Relaxed surfaces of Y4HfN5 (I4)

Miller indices refer to the conventional cell with roughly a = 7.6 Å, c = 4.8 Å. A slab's termination, or an adsorbate's site, needn't be the most stable one. Unless it was free, the lattice is the bulk crystal's, which may come from another functional.

A (001) slab (4 Hf, 20 N and 16 Y atoms), relaxed in RPBE with the first 20 atoms held:
40
Lattice="7.6672 0 0 0 7.6672 0 0 0 22.7203" pbc="T T F"
Y 2.295 0.774 10.136
N 4.558 1.654 10.133
Y 6.893 2.295 10.136
N 1.654 3.109 10.133
Hf 3.834 3.834 10.081
N 6.013 4.558 10.133
Y 0.774 5.372 10.136
N 3.109 6.013 10.133
Y 5.372 6.893 10.136
N 0 0 10.207
Hf 0 0 12.513
N 2.18 0.724 12.565
Y 4.607 1.538 12.567
N 6.943 2.18 12.565
Y 1.538 3.06 12.567
N 3.834 3.834 12.639
Y 6.129 4.607 12.567
N 0.724 5.487 12.565
Y 3.06 6.129 12.567
N 5.487 6.943 12.565
N 2.152 0.718 7.748
N 6.949 2.152 7.748
N 0.718 5.515 7.748
N 5.515 6.949 7.748
Y 4.655 1.523 7.759
Y 1.523 3.013 7.759
Y 6.144 4.655 7.759
Y 3.013 6.144 7.759
N 3.834 3.834 7.882
Hf 0 0 7.969
N 0 0 14.846
Hf 3.834 3.834 14.775
Y 2.293 0.804 14.938
Y 6.863 2.293 14.938
Y 0.804 5.374 14.938
Y 5.374 6.863 14.938
N 4.56 1.671 14.95
N 1.671 3.107 14.95
N 5.997 4.56 14.95
N 3.107 5.997 14.95

A (001) slab (4 Hf, 20 N and 16 Y atoms), relaxed in RPBE with the first 20 atoms held:
40
Lattice="7.6672 0 0 0 7.6672 0 0 0 22.7203" pbc="T T F"
N 2.152 0.718 6.498
Y 4.655 1.523 6.509
N 6.949 2.152 6.498
Y 1.523 3.013 6.509
Y 6.144 4.655 6.509
N 0.718 5.515 6.498
Y 3.013 6.144 6.509
N 5.515 6.949 6.498
N 3.834 3.834 6.632
Hf 0 0 6.719
Hf 3.834 3.834 8.831
Y 2.295 0.774 8.886
N 4.558 1.654 8.883
Y 6.893 2.295 8.886
N 1.654 3.109 8.883
N 6.013 4.558 8.883
Y 0.774 5.372 8.886
N 3.109 6.013 8.883
Y 5.372 6.893 8.886
N 0 0 8.957
Y 4.608 1.516 11.307
Y 1.516 3.059 11.307
Y 6.151 4.608 11.307
Y 3.059 6.151 11.307
Hf 0 0 11.398
N 2.199 0.735 11.383
N 6.932 2.199 11.383
N 3.834 3.834 11.382
N 0.735 5.468 11.383
N 5.468 6.932 11.383
Hf 3.834 3.834 13.512
N 0 0 13.612
Y 2.31 0.826 13.722
N 4.553 1.676 13.716
Y 6.841 2.31 13.722
N 1.676 3.114 13.716
N 5.991 4.553 13.716
Y 0.826 5.357 13.722
N 3.114 5.991 13.716
Y 5.357 6.841 13.722

A (001) slab with O added as an adsorbate (4 Hf, 20 N, 1 O and 16 Y atoms), relaxed in RPBE with the first 20 atoms held:
41
Lattice="7.6672 0 0 0 7.6672 0 0 0 22.7203" pbc="T T F"
Y 2.293 0.804 6.532
N 4.56 1.671 6.52
Y 6.863 2.293 6.532
N 1.671 3.107 6.52
N 5.997 4.56 6.52
Y 0.804 5.374 6.532
N 3.107 5.997 6.52
Y 5.374 6.863 6.532
N 0 0 6.624
Hf 3.834 3.834 6.695
N 3.834 3.834 8.831
N 2.18 0.724 8.905
Y 4.607 1.538 8.903
N 6.943 2.18 8.905
Y 1.538 3.06 8.903
Y 6.129 4.607 8.903
N 0.724 5.487 8.905
Y 3.06 6.129 8.903
N 5.487 6.943 8.905
Hf 0 0 8.957
N 5.989 4.564 11.289
N 3.1 6.009 11.327
N 0.028 7.664 11.343
Y 2.342 0.761 11.372
N 4.57 1.643 11.365
Y 6.868 2.368 11.373
N 1.603 3.105 11.398
Y 0.779 5.338 11.419
Y 5.337 6.85 11.351
Hf 3.845 3.874 11.49
Hf 7.663 0.004 13.522
N 3.784 3.732 13.52
N 5.609 7.081 13.571
N 2.209 0.758 13.727
N 6.978 2.131 13.726
Y 4.679 1.541 13.767
Y 1.505 2.989 13.805
N 0.683 5.562 13.807
Y 3.033 6.129 14.119
Y 5.941 4.849 14.245
O 4.448 5.516 15.565

A (001) slab with O added as an adsorbate (4 Hf, 20 N, 1 O and 16 Y atoms), relaxed in RPBE with the first 20 atoms held:
41
Lattice="7.6672 0 0 0 7.6672 0 0 0 22.7203" pbc="T T F"
Y 2.293 0.804 6.532
N 4.56 1.671 6.52
Y 6.863 2.293 6.532
N 1.671 3.107 6.52
N 5.997 4.56 6.52
Y 0.804 5.374 6.532
N 3.107 5.997 6.52
Y 5.374 6.863 6.532
N 0 0 6.624
Hf 3.834 3.834 6.695
N 3.834 3.834 8.831
N 2.18 0.724 8.905
Y 4.607 1.538 8.903
N 6.943 2.18 8.905
Y 1.538 3.06 8.903
Y 6.129 4.607 8.903
N 0.724 5.487 8.905
Y 3.06 6.129 8.903
N 5.487 6.943 8.905
Hf 0 0 8.957
N 0 0 11.105
Y 2.274 0.766 11.39
N 4.566 1.643 11.404
Y 6.901 2.274 11.39
N 1.643 3.101 11.404
N 6.024 4.566 11.404
Y 0.767 5.393 11.39
N 3.102 6.024 11.404
Y 5.394 6.901 11.39
Hf 3.834 3.834 11.501
N 3.834 3.834 13.611
N 2.26 0.743 13.727
N 6.924 2.259 13.727
N 0.743 5.408 13.728
N 5.408 6.924 13.728
Y 4.641 1.505 13.82
Y 1.506 3.027 13.82
Y 6.162 4.64 13.82
Y 3.027 6.162 13.82
Hf 0.001 0 14.158
O 0.004 0.002 15.968

A (001) slab with O added as an adsorbate (4 Hf, 20 N, 1 O and 16 Y atoms), relaxed in RPBE with the first 20 atoms held:
41
Lattice="7.6672 0 0 0 7.6672 0 0 0 22.7203" pbc="T T F"
N 2.152 0.718 6.498
Y 4.655 1.523 6.509
N 6.949 2.152 6.498
Y 1.523 3.013 6.509
Y 6.144 4.655 6.509
N 0.718 5.515 6.498
Y 3.013 6.144 6.509
N 5.515 6.949 6.498
N 3.834 3.834 6.632
Hf 0 0 6.719
Hf 3.834 3.834 8.831
Y 2.295 0.774 8.886
N 4.558 1.654 8.883
Y 6.893 2.295 8.886
N 1.654 3.109 8.883
N 6.013 4.558 8.883
Y 0.774 5.372 8.886
N 3.109 6.013 8.883
Y 5.372 6.893 8.886
N 0 0 8.957
N 2.205 0.741 11.341
Y 4.641 1.516 11.337
N 6.935 2.167 11.27
N 5.483 6.937 11.305
Hf 7.62 0.018 11.442
Y 1.475 3.043 11.359
N 3.837 3.866 11.362
Y 6.154 4.607 11.406
N 0.728 5.425 11.374
Y 3.081 6.167 11.356
Hf 3.828 3.828 13.518
N 0.104 7.619 13.491
N 4.424 1.774 13.557
Y 2.288 0.838 13.743
N 1.7 3.145 13.708
N 3.072 6.052 13.707
N 5.946 4.524 13.788
Y 0.837 5.348 13.782
Y 5.377 6.878 14.104
Y 6.663 2.111 14.223
O 6.002 0.62 15.548

A (001) slab (4 Hf, 20 N and 16 Y atoms), relaxed in RPBE with the first 20 atoms held:
40
Lattice="7.6672 0 0 0 7.6672 0 0 0 22.7203" pbc="T T F"
Y 2.293 0.804 6.532
N 4.56 1.671 6.52
Y 6.863 2.293 6.532
N 1.671 3.107 6.52
N 5.997 4.56 6.52
Y 0.804 5.374 6.532
N 3.107 5.997 6.52
Y 5.374 6.863 6.532
N 0 0 6.624
Hf 3.834 3.834 6.695
N 3.834 3.834 8.831
N 2.18 0.724 8.905
Y 4.607 1.538 8.903
N 6.943 2.18 8.905
Y 1.538 3.06 8.903
Y 6.129 4.607 8.903
N 0.724 5.487 8.905
Y 3.06 6.129 8.903
N 5.487 6.943 8.905
Hf 0 0 8.957
Y 2.324 0.781 11.324
Y 6.886 2.325 11.324
Y 0.779 5.343 11.323
Y 5.342 6.887 11.324
N 0 0.001 11.362
N 4.569 1.644 11.399
N 1.644 3.098 11.398
N 6.024 4.57 11.399
N 3.097 6.023 11.399
Hf 3.833 3.833 11.45
Hf 0.002 0.003 13.514
N 3.833 3.833 13.62
N 2.153 0.716 13.737
Y 4.667 1.517 13.741
N 6.952 2.154 13.737
Y 1.517 3.003 13.74
Y 6.15 4.669 13.742
N 0.717 5.509 13.737
Y 3.001 6.149 13.74
N 5.51 6.951 13.737

A (130) slab (4 Hf, 20 N and 16 Y atoms), relaxed in RPBE:
40
Lattice="4.8629 0 0 2.4314 12.1229 0 0 0 22.829" pbc="T T F"
Y 2.432 2.446 7.812
N 2.431 4.847 7.761
Y 4.863 4.849 7.809
Y 2.427 7.318 7.828
N 4.868 7.466 7.819
N 4.868 11.926 7.784
Y 2.427 12.073 7.805
N 4.861 2.426 7.934
N 2.586 9.693 7.876
Hf 4.753 9.689 8.011
N 4.855 0.12 10.145
N 2.421 2.424 10.133
N 4.862 4.744 10.148
N 4.843 9.697 10.109
Y 2.425 0.032 10.193
Hf 4.865 2.431 10.153
Y 2.43 4.855 10.197
Y 4.86 7.239 10.242
N 2.423 7.273 10.295
Y 2.415 9.679 10.259
N 4.854 2.425 12.533
Y 4.847 0.019 12.57
Y 2.429 2.46 12.587
Y 4.861 4.844 12.632
Y 4.856 9.666 12.636
N 2.411 0.001 12.72
N 2.43 4.954 12.681
Hf 2.433 7.267 12.676
N 4.852 7.274 12.696
N 2.424 9.579 12.684
Hf 2.322 0.009 14.818
N 2.43 7.272 14.895
N 0.154 0.005 14.953
N 2.436 2.232 15.01
Y 4.858 2.38 15.001
Y 2.431 4.849 15.02
Y 4.863 7.252 15.017
Y 2.427 9.749 15.024
N 4.868 9.895 15.045
N 4.863 4.851 15.068

A (130) slab with O added as an adsorbate (8 Hf, 40 N, 1 O and 32 Y atoms), relaxed in RPBE with the first 40 atoms held:
81
Lattice="9.7258 0 0 2.4314 12.1229 0 0 0 22.829" pbc="T T F"
N 2.431 4.847 6.511
N 7.294 4.847 6.511
N 4.868 11.926 6.534
N 9.73 11.926 6.534
Y 2.432 2.446 6.562
Y 7.294 2.446 6.562
Y 4.863 4.849 6.559
Y 9.725 4.849 6.559
Y 2.427 7.318 6.578
Y 7.289 7.318 6.578
N 4.868 7.466 6.569
N 9.731 7.466 6.569
N 2.586 9.693 6.626
N 7.448 9.693 6.626
Y 2.427 12.073 6.555
Y 7.29 12.073 6.555
N 4.861 2.426 6.684
N 9.724 2.426 6.684
Hf 4.753 9.689 6.761
Hf 9.616 9.689 6.761
Y 2.425 0.032 8.943
Y 7.288 0.032 8.943
N 4.855 0.12 8.895
N 9.718 0.12 8.895
N 2.421 2.424 8.883
Hf 4.865 2.431 8.903
N 7.284 2.424 8.883
Hf 9.728 2.431 8.903
N 4.862 4.744 8.898
N 9.725 4.744 8.898
Y 2.43 4.855 8.947
Y 7.293 4.855 8.947
N 4.843 9.697 8.859
N 9.706 9.697 8.859
Y 4.86 7.239 8.992
Y 9.723 7.239 8.992
N 2.423 7.273 9.045
N 7.286 7.273 9.045
Y 2.415 9.679 9.009
Y 7.278 9.679 9.009
N 9.729 2.421 11.102
N 4.871 2.429 11.244
Y 0.012 0.045 11.347
Y 4.823 0.024 11.33
N 7.246 0.011 11.442
Y 2.401 2.417 11.373
Y 7.322 2.45 11.371
Y 4.866 4.84 11.385
Y 9.731 4.8 11.424
N 2.423 4.992 11.409
Hf 2.43 7.275 11.436
N 4.86 7.275 11.445
Hf 7.296 7.267 11.43
N 9.709 7.261 11.44
N 2.424 9.575 11.428
N 7.291 9.558 11.436
Y 4.85 9.701 11.413
Y 9.705 9.67 11.377
N 2.416 0.003 11.469
N 7.309 4.932 11.45
Hf 7.299 0.027 13.545
N 2.502 2.519 13.613
N 2.427 7.313 13.618
N 7.287 7.265 13.637
N 11.809 12.08 13.58
N 4.749 0.001 13.755
N 7.25 2.235 13.781
Y 4.852 2.413 13.783
Y 2.419 4.834 13.772
Y 7.337 4.796 13.804
N 4.888 4.872 13.796
N 9.736 4.899 13.844
Y 4.868 7.248 13.77
Y 9.723 7.248 13.775
Y 7.318 9.716 13.788
Y 2.39 9.769 13.793
N 4.864 9.872 13.796
N 9.686 9.854 13.772
Hf 4.996 12.067 13.835
Y 9.983 2.07 14.3
O 1.586 0.682 15.384

A (130) slab with O added as an adsorbate (8 Hf, 40 N, 1 O and 32 Y atoms), relaxed in RPBE with the first 40 atoms held:
81
Lattice="9.7258 0 0 2.4314 12.1229 0 0 0 22.829" pbc="T T F"
N 2.431 4.847 6.511
N 7.294 4.847 6.511
N 4.868 11.926 6.534
N 9.73 11.926 6.534
Y 2.432 2.446 6.562
Y 7.294 2.446 6.562
Y 4.863 4.849 6.559
Y 9.725 4.849 6.559
Y 2.427 7.318 6.578
Y 7.289 7.318 6.578
N 4.868 7.466 6.569
N 9.731 7.466 6.569
N 2.586 9.693 6.626
N 7.448 9.693 6.626
Y 2.427 12.073 6.555
Y 7.29 12.073 6.555
N 4.861 2.426 6.684
N 9.724 2.426 6.684
Hf 4.753 9.689 6.761
Hf 9.616 9.689 6.761
Y 2.425 0.032 8.943
Y 7.288 0.032 8.943
N 4.855 0.12 8.895
N 9.718 0.12 8.895
N 2.421 2.424 8.883
Hf 4.865 2.431 8.903
N 7.284 2.424 8.883
Hf 9.728 2.431 8.903
N 4.862 4.744 8.898
N 9.725 4.744 8.898
Y 2.43 4.855 8.947
Y 7.293 4.855 8.947
N 4.843 9.697 8.859
N 9.706 9.697 8.859
Y 4.86 7.239 8.992
Y 9.723 7.239 8.992
N 2.423 7.273 9.045
N 7.286 7.273 9.045
Y 2.415 9.679 9.009
Y 7.278 9.679 9.009
Y 4.857 0.022 11.319
N 4.862 2.432 11.271
N 9.712 2.423 11.272
Y 2.429 2.465 11.329
Y 7.291 2.456 11.343
Y 12.144 12.11 11.345
N 2.408 0.027 11.437
Y 9.715 4.847 11.385
N 2.438 4.917 11.403
Y 4.86 4.868 11.426
Hf 2.531 7.3 11.442
N 4.787 7.289 11.412
N 9.598 7.279 11.436
N 2.447 9.544 11.376
N 7.304 9.566 11.427
Y 4.848 9.667 11.424
Y 9.759 9.66 11.439
N 7.279 4.957 11.453
Hf 7.304 7.288 11.475
N 9.721 12.113 11.486
Hf 2.326 0.032 13.549
N 2.304 7.155 13.495
Hf 7.198 0 13.588
N 7.285 7.283 13.648
N 0.188 0.016 13.726
N 5.057 0.021 13.693
N 2.448 2.274 13.731
N 4.987 10.043 13.651
N 7.312 2.239 13.757
Y 4.858 2.386 13.775
Y 9.711 2.38 13.764
Y 2.416 4.835 13.768
N 4.848 4.806 13.831
N 9.704 4.837 13.793
Y 7.272 4.868 13.796
Y 9.733 7.253 13.775
Y 7.293 9.765 13.799
N 9.743 9.9 13.81
Y 4.741 7.337 14.106
Y 2.56 9.671 14.144
O 3.654 8.449 15.513

A (130) slab with O added as an adsorbate (8 Hf, 40 N, 1 O and 32 Y atoms), relaxed in RPBE with the first 40 atoms held:
81
Lattice="9.7258 0 0 2.4314 12.1229 0 0 0 22.829" pbc="T T F"
N 2.431 4.847 6.511
N 7.294 4.847 6.511
N 4.868 11.926 6.534
N 9.73 11.926 6.534
Y 2.432 2.446 6.562
Y 7.294 2.446 6.562
Y 4.863 4.849 6.559
Y 9.725 4.849 6.559
Y 2.427 7.318 6.578
Y 7.289 7.318 6.578
N 4.868 7.466 6.569
N 9.731 7.466 6.569
N 2.586 9.693 6.626
N 7.448 9.693 6.626
Y 2.427 12.073 6.555
Y 7.29 12.073 6.555
N 4.861 2.426 6.684
N 9.724 2.426 6.684
Hf 4.753 9.689 6.761
Hf 9.616 9.689 6.761
Y 2.425 0.032 8.943
Y 7.288 0.032 8.943
N 4.855 0.12 8.895
N 9.718 0.12 8.895
N 2.421 2.424 8.883
Hf 4.865 2.431 8.903
N 7.284 2.424 8.883
Hf 9.728 2.431 8.903
N 4.862 4.744 8.898
N 9.725 4.744 8.898
Y 2.43 4.855 8.947
Y 7.293 4.855 8.947
N 4.843 9.697 8.859
N 9.706 9.697 8.859
Y 4.86 7.239 8.992
Y 9.723 7.239 8.992
N 2.423 7.273 9.045
N 7.286 7.273 9.045
Y 2.415 9.679 9.009
Y 7.278 9.679 9.009
N 4.858 2.424 11.257
Y 7.289 2.449 11.342
N 9.724 2.419 11.263
N 4.854 12.119 11.284
Y 0.044 0.017 11.361
Y 4.804 0.017 11.357
Y 2.427 2.385 11.382
Y 4.852 4.837 11.392
Y 9.728 4.83 11.39
N 2.428 4.969 11.426
N 7.289 4.957 11.43
Hf 2.425 7.279 11.442
N 4.868 7.28 11.436
Hf 7.272 7.276 11.431
N 9.733 7.271 11.444
N 2.431 9.578 11.437
N 7.292 9.571 11.432
Y 4.854 9.733 11.443
Y 9.716 9.673 11.391
N 7.275 0.003 11.462
Hf 7.306 0.012 13.56
N 2.42 7.28 13.623
N 7.293 7.267 13.625
N 4.888 0.004 13.731
N 9.491 0.004 13.688
N 7.281 2.268 13.732
N 2.436 2.354 13.711
Y 9.728 2.349 13.831
Y 4.871 2.387 13.817
Y 2.431 4.815 13.78
N 4.864 4.844 13.793
Y 7.292 4.844 13.773
N 9.714 4.841 13.797
Y 4.854 7.29 13.776
Y 9.727 7.252 13.766
Y 7.313 9.737 13.818
Y 2.421 9.778 13.83
N 4.866 9.778 13.768
N 9.71 9.854 13.769
Hf 4.984 12.121 14.098
O 2.371 0.046 15.91

A (130) slab (8 Hf, 40 N and 32 Y atoms), relaxed in RPBE with the first 40 atoms held:
80
Lattice="9.7258 0 0 2.4314 12.1229 0 0 0 22.829" pbc="T T F"
N 2.431 4.847 6.511
N 7.294 4.847 6.511
N 4.868 11.926 6.534
N 9.73 11.926 6.534
Y 2.432 2.446 6.562
Y 7.294 2.446 6.562
Y 4.863 4.849 6.559
Y 9.725 4.849 6.559
Y 2.427 7.318 6.578
Y 7.289 7.318 6.578
N 4.868 7.466 6.569
N 9.731 7.466 6.569
N 2.586 9.693 6.626
N 7.448 9.693 6.626
Y 2.427 12.073 6.555
Y 7.29 12.073 6.555
N 4.861 2.426 6.684
N 9.724 2.426 6.684
Hf 4.753 9.689 6.761
Hf 9.616 9.689 6.761
Y 2.425 0.032 8.943
Y 7.288 0.032 8.943
N 4.855 0.12 8.895
N 9.718 0.12 8.895
N 2.421 2.424 8.883
Hf 4.865 2.431 8.903
N 7.284 2.424 8.883
Hf 9.728 2.431 8.903
N 4.862 4.744 8.898
N 9.725 4.744 8.898
Y 2.43 4.855 8.947
Y 7.293 4.855 8.947
N 4.843 9.697 8.859
N 9.706 9.697 8.859
Y 4.86 7.239 8.992
Y 9.723 7.239 8.992
N 2.423 7.273 9.045
N 7.286 7.273 9.045
Y 2.415 9.679 9.009
Y 7.278 9.679 9.009
Y 4.865 0.017 11.315
Y 9.727 0.017 11.314
N 4.859 2.424 11.278
N 9.722 2.425 11.279
Y 2.422 2.459 11.335
Y 7.284 2.459 11.334
Y 4.853 4.843 11.378
Y 9.716 4.843 11.378
N 2.421 4.953 11.431
N 7.284 4.953 11.431
Hf 2.429 7.269 11.42
N 4.84 7.275 11.443
Hf 7.292 7.269 11.42
N 9.703 7.275 11.443
N 2.425 9.576 11.433
N 7.288 9.576 11.433
Y 4.848 9.667 11.381
Y 9.71 9.667 11.381
N 2.435 -0.001 11.467
N 7.298 -0.001 11.468
Hf 2.527 0.008 13.564
Hf 7.391 0.008 13.566
N 2.416 7.269 13.64
N 7.278 7.27 13.64
N 4.688 0.005 13.7
N 9.554 0.005 13.698
Y 4.855 2.379 13.749
Y 9.717 2.379 13.747
N 2.412 2.232 13.755
N 7.275 2.233 13.755
Y 2.419 4.849 13.767
Y 7.282 4.85 13.767
N 4.85 4.852 13.813
N 9.713 4.852 13.812
Y 4.849 7.253 13.764
Y 9.712 7.252 13.764
Y 2.421 9.749 13.771
Y 7.285 9.749 13.771
N 4.841 9.896 13.793
N 9.703 9.897 13.793
